Relaxed structures from a DFT study of CCHCHC(C)O adsorbed on Ir(211)

They can include metastable forms and reference structures, such as a clean host or a free molecule. Learned potentials proposed many of the starting structures, and made any amorphous part.

A slab (C5H2Ir72O), relaxed in rev-vdW-DF2 with the first 36 atoms held:
80
Lattice="10.5678 0 0 -2.1136 10.3543 0 0 0 25" pbc="T T F"
Ir 9.511 0.863 6
Ir 7.397 2.589 6
Ir 5.284 4.314 6
Ir 3.17 6.04 6
Ir 1.057 7.766 6
Ir -1.057 9.492 6
Ir 3.523 0 6.788
Ir 1.409 1.726 6.788
Ir -0.705 3.451 6.788
Ir 7.75 5.177 6.788
Ir 5.636 6.903 6.788
Ir 3.523 8.629 6.788
Ir 5.988 0.863 7.575
Ir 3.875 2.589 7.575
Ir 1.761 4.314 7.575
Ir -0.352 6.04 7.575
Ir 8.102 7.766 7.575
Ir 5.988 9.492 7.575
Ir 0 0 8.363
Ir 8.454 1.726 8.363
Ir 6.341 3.451 8.363
Ir 4.227 5.177 8.363
Ir 2.114 6.903 8.363
Ir 0 8.629 8.363
Ir 2.466 0.863 9.151
Ir 0.352 2.589 9.151
Ir 8.806 4.314 9.151
Ir 6.693 6.04 9.151
Ir 4.579 7.766 9.151
Ir 2.466 9.492 9.151
Ir 7.045 0 9.938
Ir 4.932 1.726 9.938
Ir 2.818 3.451 9.938
Ir 0.705 5.177 9.938
Ir -1.409 6.903 9.938
Ir 7.045 8.629 9.938
Ir 9.498 0.851 10.723
Ir 7.394 2.582 10.72
Ir 5.278 4.29 10.711
Ir 3.169 6.012 10.701
Ir 1.036 7.756 10.707
Ir -1.079 9.481 10.705
Ir 3.509 8.613 11.445
Ir 1.394 1.708 11.456
Ir 9.847 3.429 11.459
Ir 7.734 5.154 11.469
Ir 5.611 6.876 11.461
Ir 1.395 10.329 11.472
Ir 6.011 0.882 12.249
Ir 3.893 2.583 12.258
Ir 1.759 4.323 12.283
Ir -0.346 6.033 12.272
Ir 8.107 7.775 12.251
Ir 5.967 9.503 12.262
Ir 10.558 0.013 13.149
Ir 4.26 5.129 13.112
Ir 2.081 6.855 13.063
Ir -0.042 8.655 13.123
Ir 8.458 1.737 13.159
Ir 6.351 3.437 13.159
Ir 2.409 0.86 13.768
Ir 0.351 2.613 13.798
Ir 8.838 4.318 13.801
Ir 6.685 6.027 13.784
Ir 2.423 9.467 13.848
Ir 4.614 7.7 13.872
Ir 2.805 3.357 14.512
Ir 9.083 6.863 14.503
Ir 7.002 8.56 14.501
Ir 4.847 1.651 14.596
Ir 0.717 5.179 14.609
Ir 4.954 10.301 14.572
C 2.764 7.684 14.735
C 3.177 10.275 15.59
C 2.22 7.418 16.043
O 1.49 6.362 16.218
C 2.988 9.641 16.867
C 2.49 8.368 17.091
H 3.257 10.239 17.746
H 2.297 8.045 18.116

A slab (C5H2Ir72O), relaxed in rev-vdW-DF2 with the first 36 atoms held:
80
Lattice="10.5678 0 0 -2.1136 10.3543 0 0 0 25" pbc="T T F"
Ir 9.511 0.863 6
Ir 7.397 2.589 6
Ir 5.284 4.314 6
Ir 3.17 6.04 6
Ir 1.057 7.766 6
Ir -1.057 9.492 6
Ir 3.523 0 6.788
Ir 1.409 1.726 6.788
Ir -0.705 3.451 6.788
Ir 7.75 5.177 6.788
Ir 5.636 6.903 6.788
Ir 3.523 8.629 6.788
Ir 5.988 0.863 7.575
Ir 3.875 2.589 7.575
Ir 1.761 4.314 7.575
Ir -0.352 6.04 7.575
Ir 8.102 7.766 7.575
Ir 5.988 9.492 7.575
Ir 0 0 8.363
Ir 8.454 1.726 8.363
Ir 6.341 3.451 8.363
Ir 4.227 5.177 8.363
Ir 2.114 6.903 8.363
Ir 0 8.629 8.363
Ir 2.466 0.863 9.151
Ir 0.352 2.589 9.151
Ir 8.806 4.314 9.151
Ir 6.693 6.04 9.151
Ir 4.579 7.766 9.151
Ir 2.466 9.492 9.151
Ir 7.045 0 9.938
Ir 4.932 1.726 9.938
Ir 2.818 3.451 9.938
Ir 0.705 5.177 9.938
Ir -1.409 6.903 9.938
Ir 7.045 8.629 9.938
Ir 9.509 0.838 10.689
Ir 7.374 2.579 10.691
Ir 5.257 4.305 10.689
Ir 3.167 6.038 10.7
Ir 1.059 7.76 10.701
Ir -1.058 9.462 10.693
Ir 1.39 1.706 11.473
Ir 9.846 3.433 11.476
Ir 7.73 5.15 11.479
Ir 5.62 6.881 11.462
Ir 3.51 8.612 11.456
Ir 1.395 10.333 11.457
Ir 1.774 4.333 12.245
Ir -0.336 6.052 12.245
Ir 5.984 9.493 12.247
Ir 5.983 0.86 12.256
Ir 3.902 2.598 12.278
Ir 8.108 7.788 12.266
Ir 4.242 5.172 13.126
Ir 2.115 6.9 13.133
Ir 0.009 8.631 13.134
Ir 8.47 1.701 13.167
Ir 6.315 3.469 13.165
Ir -2.064 10.326 13.151
Ir 2.518 0.852 13.796
Ir 6.673 6.088 13.804
Ir 4.567 7.731 13.784
Ir 2.448 9.471 13.783
Ir 0.388 2.563 13.926
Ir 8.784 4.34 13.939
Ir 2.76 3.408 14.501
Ir 0.647 5.108 14.494
Ir 9.109 6.852 14.5
Ir 7.004 8.587 14.548
C 9.778 1.077 14.63
Ir 4.844 1.679 14.59
C 7.596 2.855 14.615
Ir 4.83 10.205 14.559
C 7.104 2.024 15.728
C 9.189 0.474 15.804
C 7.84 0.862 16.233
O 5.922 2.32 16.248
H 9.852 0.043 16.566
H 7.491 0.482 17.199

A slab (C5H2Ir72O), relaxed in rev-vdW-DF2 with the first 36 atoms held:
80
Lattice="10.5678 0 0 -2.1136 10.3543 0 0 0 25" pbc="T T F"
Ir 9.511 0.863 6
Ir 7.397 2.589 6
Ir 5.284 4.314 6
Ir 3.17 6.04 6
Ir 1.057 7.766 6
Ir -1.057 9.492 6
Ir 3.523 0 6.788
Ir 1.409 1.726 6.788
Ir -0.705 3.451 6.788
Ir 7.75 5.177 6.788
Ir 5.636 6.903 6.788
Ir 3.523 8.629 6.788
Ir 5.988 0.863 7.575
Ir 3.875 2.589 7.575
Ir 1.761 4.314 7.575
Ir -0.352 6.04 7.575
Ir 8.102 7.766 7.575
Ir 5.988 9.492 7.575
Ir 0 0 8.363
Ir 8.454 1.726 8.363
Ir 6.341 3.451 8.363
Ir 4.227 5.177 8.363
Ir 2.114 6.903 8.363
Ir 0 8.629 8.363
Ir 2.466 0.863 9.151
Ir 0.352 2.589 9.151
Ir 8.806 4.314 9.151
Ir 6.693 6.04 9.151
Ir 4.579 7.766 9.151
Ir 2.466 9.492 9.151
Ir 7.045 0 9.938
Ir 4.932 1.726 9.938
Ir 2.818 3.451 9.938
Ir 0.705 5.177 9.938
Ir -1.409 6.903 9.938
Ir 7.045 8.629 9.938
Ir 9.494 0.843 10.717
Ir 7.38 2.575 10.713
Ir 5.266 4.298 10.721
Ir 3.174 6.044 10.704
Ir 1.047 7.741 10.714
Ir -1.063 9.458 10.696
Ir 1.388 1.703 11.448
Ir 1.393 10.329 11.44
Ir 9.846 3.435 11.461
Ir 7.731 5.162 11.45
Ir 5.617 6.88 11.462
Ir 3.501 8.609 11.463
Ir 1.792 4.349 12.243
Ir 6.009 0.877 12.261
Ir 3.856 2.603 12.261
Ir -0.339 6.034 12.264
Ir 8.09 7.795 12.286
Ir 5.978 9.477 12.265
Ir 6.34 3.456 13.135
Ir 2.111 6.891 13.146
Ir 0.001 8.627 13.129
Ir 4.222 5.168 13.152
Ir -2.1 10.322 13.165
Ir 8.414 1.729 13.291
Ir 2.519 0.801 13.765
Ir 0.344 2.576 13.794
Ir 8.721 4.355 13.774
Ir 6.685 6.064 13.796
Ir 4.571 7.735 13.796
Ir 2.435 9.472 13.775
Ir 4.87 1.66 14.5
Ir 9.134 6.821 14.51
Ir 4.783 10.254 14.515
C 9.843 1.149 14.642
Ir 2.777 3.353 14.569
Ir 0.611 5.107 14.584
Ir 6.997 8.578 14.6
C 0.974 3.337 15.574
C 9.939 0.687 16.004
O 7.436 9.824 16.258
C 0.627 2.722 16.819
C -0.044 1.518 17.014
H 0.978 3.236 17.722
H -0.108 1.13 18.034

A slab (C5H2Ir72O), relaxed in rev-vdW-DF2 with the first 36 atoms held:
80
Lattice="10.5678 0 0 -2.1136 10.3543 0 0 0 25" pbc="T T F"
Ir 9.511 0.863 6
Ir 7.397 2.589 6
Ir 5.284 4.314 6
Ir 3.17 6.04 6
Ir 1.057 7.766 6
Ir -1.057 9.492 6
Ir 3.523 0 6.788
Ir 1.409 1.726 6.788
Ir -0.705 3.451 6.788
Ir 7.75 5.177 6.788
Ir 5.636 6.903 6.788
Ir 3.523 8.629 6.788
Ir 5.988 0.863 7.575
Ir 3.875 2.589 7.575
Ir 1.761 4.314 7.575
Ir -0.352 6.04 7.575
Ir 8.102 7.766 7.575
Ir 5.988 9.492 7.575
Ir 0 0 8.363
Ir 8.454 1.726 8.363
Ir 6.341 3.451 8.363
Ir 4.227 5.177 8.363
Ir 2.114 6.903 8.363
Ir 0 8.629 8.363
Ir 2.466 0.863 9.151
Ir 0.352 2.589 9.151
Ir 8.806 4.314 9.151
Ir 6.693 6.04 9.151
Ir 4.579 7.766 9.151
Ir 2.466 9.492 9.151
Ir 7.045 0 9.938
Ir 4.932 1.726 9.938
Ir 2.818 3.451 9.938
Ir 0.705 5.177 9.938
Ir -1.409 6.903 9.938
Ir 7.045 8.629 9.938
Ir 9.502 0.849 10.716
Ir 7.377 2.578 10.703
Ir 5.265 4.299 10.711
Ir 3.168 6.039 10.71
Ir 1.046 7.746 10.726
Ir -1.069 9.467 10.702
Ir 3.512 8.616 11.445
Ir 1.393 1.7 11.454
Ir 9.85 3.427 11.473
Ir 7.726 5.162 11.455
Ir 5.618 6.881 11.457
Ir 1.388 10.329 11.45
Ir 5.974 9.479 12.249
Ir 6.017 0.855 12.273
Ir 3.875 2.6 12.25
Ir 1.773 4.334 12.251
Ir -0.346 6.041 12.258
Ir 8.088 7.8 12.278
Ir 8.406 1.713 13.15
Ir 6.351 3.458 13.119
Ir 4.23 5.177 13.149
Ir 0.007 8.638 13.138
Ir 2.107 6.901 13.154
Ir -2.085 10.315 13.216
Ir 2.499 0.849 13.782
Ir 6.683 6.031 13.775
Ir 4.538 7.721 13.777
Ir 2.455 9.474 13.77
Ir 0.363 2.592 13.946
Ir 8.743 4.345 13.864
Ir 4.877 1.669 14.497
Ir 2.843 3.377 14.505
Ir 0.638 5.139 14.526
Ir 9.091 6.892 14.513
C 9.785 1.124 14.614
Ir 6.993 8.512 14.557
Ir 4.787 10.274 14.564
C -0.51 3.702 15.406
C 9.104 0.913 15.854
O 6.433 10.049 16.045
C 9.387 3.255 16.57
C 8.95 1.949 16.799
H 9.139 4.013 17.321
H 8.382 1.726 17.703

A slab (C5H2Ir72O), relaxed in rev-vdW-DF2 with the first 36 atoms held:
80
Lattice="10.5678 0 0 -2.1136 10.3543 0 0 0 25" pbc="T T F"
Ir 9.511 0.863 6
Ir 7.397 2.589 6
Ir 5.284 4.314 6
Ir 3.17 6.04 6
Ir 1.057 7.766 6
Ir -1.057 9.492 6
Ir 3.523 0 6.788
Ir 1.409 1.726 6.788
Ir -0.705 3.451 6.788
Ir 7.75 5.177 6.788
Ir 5.636 6.903 6.788
Ir 3.523 8.629 6.788
Ir 5.988 0.863 7.575
Ir 3.875 2.589 7.575
Ir 1.761 4.314 7.575
Ir -0.352 6.04 7.575
Ir 8.102 7.766 7.575
Ir 5.988 9.492 7.575
Ir 0 0 8.363
Ir 8.454 1.726 8.363
Ir 6.341 3.451 8.363
Ir 4.227 5.177 8.363
Ir 2.114 6.903 8.363
Ir 0 8.629 8.363
Ir 2.466 0.863 9.151
Ir 0.352 2.589 9.151
Ir 8.806 4.314 9.151
Ir 6.693 6.04 9.151
Ir 4.579 7.766 9.151
Ir 2.466 9.492 9.151
Ir 7.045 0 9.938
Ir 4.932 1.726 9.938
Ir 2.818 3.451 9.938
Ir 0.705 5.177 9.938
Ir -1.409 6.903 9.938
Ir 7.045 8.629 9.938
Ir 9.495 0.846 10.72
Ir 7.378 2.574 10.72
Ir 5.271 4.304 10.719
Ir 3.162 6.026 10.719
Ir 1.045 7.744 10.722
Ir -1.069 9.473 10.719
Ir 1.397 1.709 11.487
Ir 9.847 3.431 11.462
Ir 7.733 5.154 11.45
Ir 5.624 6.889 11.453
Ir 3.503 8.607 11.451
Ir 1.393 10.332 11.463
Ir 3.882 2.602 12.245
Ir 1.773 4.324 12.249
Ir 5.975 0.868 12.253
Ir -0.344 6.029 12.255
Ir 8.106 7.767 12.257
Ir 5.989 9.496 12.257
Ir 8.442 1.727 13.145
Ir 6.327 3.453 13.141
Ir 4.23 5.181 13.136
Ir 2.115 6.89 13.143
Ir 0.003 8.62 13.146
Ir -2.114 10.353 13.156
Ir 2.43 0.777 13.833
Ir 0.267 2.535 13.823
Ir 8.749 4.314 13.77
Ir 6.687 6.04 13.784
Ir 4.579 7.761 13.784
Ir 2.475 9.436 13.769
Ir 9.113 6.832 14.503
Ir 6.992 8.563 14.5
Ir 4.869 10.295 14.502
Ir 4.933 1.641 14.566
Ir 2.799 3.43 14.566
Ir 0.619 5.154 14.572
C 3.173 1.696 15.525
C 1.029 3.448 15.537
C 0.682 2.798 16.775
C 2.707 1.283 16.885
H -0.269 3.093 17.233
C 1.435 1.837 17.38
O 3.367 0.487 17.552
H 1.094 1.395 18.32
